Relaxed crystal structures

CoPd2Pt2 (R-3m), relaxed in r2SCAN:
{"group": "R-3m", "cell": {"a": 2.73, "c": 33.542}, "sites": [["Co", "3a", 0, 0, 0], ["Pd", "6c", 0, 0, 0.2009], ["Pt", "6c", 0, 0, 0.3953]]}

CoPdPt (R-3m), relaxed in r2SCAN:
{"group": "R-3m", "cell": {"a": 2.709, "c": 39.276}, "sites": [["Co", "6c", 0, 0, 0.3098], ["Pd", "6c", 0, 0, 0.1373], ["Pt", "6c", 0, 0, 0.4102]]}

CoPdPt2 (R-3m), relaxed in r2SCAN:
{"group": "R-3m", "cell": {"a": 2.726, "c": 26.656}, "sites": [["Co", "3a", 0, 0, 0], ["Pd", "3b", 0, 0, 0.5], ["Pt", "6c", 0, 0, 0.2554]]}

CoPt2Sn3 (P63/mmc), relaxed in r2SCAN:
{"group": "P6_3/mmc", "cell": {"a": 4.04, "c": 16.141}, "sites": [["Co", "2a", 0, 0, 0], ["Pt", "4e", 0, 0, 0.1622], ["Sn", "4f", "1/3", "2/3", 0.073], ["Sn", "2d", "1/3", "2/3", 0.75]]}

CoPt3 (R-3m), relaxed in r2SCAN:
{"group": "R-3m", "cell": {"a": 2.726, "c": 26.912}, "sites": [["Co", "3a", 0, 0, 0], ["Pt", "3b", 0, 0, 0.5], ["Pt", "6c", 0, 0, 0.2563]]}

CoPd2Pt2 (P2/m), relaxed in r2SCAN:
{"group": "P2/m", "cell": {"a": 4.728, "b": 2.757, "c": 11.256, "beta": 97.73}, "sites": [["Pt", "1a", 0, 0, 0], ["Pt", "1e", 0.5, 0.5, 0], ["Co", "2m", 0.4033, 0, 0.2019], ["Pt", "2n", 0.8993, 0.5, 0.1994], ["Pd", "2m", 0.7957, 0, 0.3976], ["Pd", "2n", 0.3007, 0.5, 0.3955]]}

CoPdPt2 (P4/mmm), relaxed in r2SCAN:
{"group": "P4/mmm", "cell": {"a": 2.716, "c": 7.704}, "sites": [["Co", "1a", 0, 0, 0], ["Pd", "1b", 0, 0, 0.5], ["Pt", "2h", 0.5, 0.5, 0.2318]]}

CoPdPt2 (P4/mmm), relaxed in r2SCAN:
{"group": "P4/mmm", "cell": {"a": 3.86, "c": 3.866}, "sites": [["Co", "1a", 0, 0, 0], ["Pd", "1c", 0.5, 0.5, 0], ["Pt", "2e", 0, 0.5, 0.5]]}
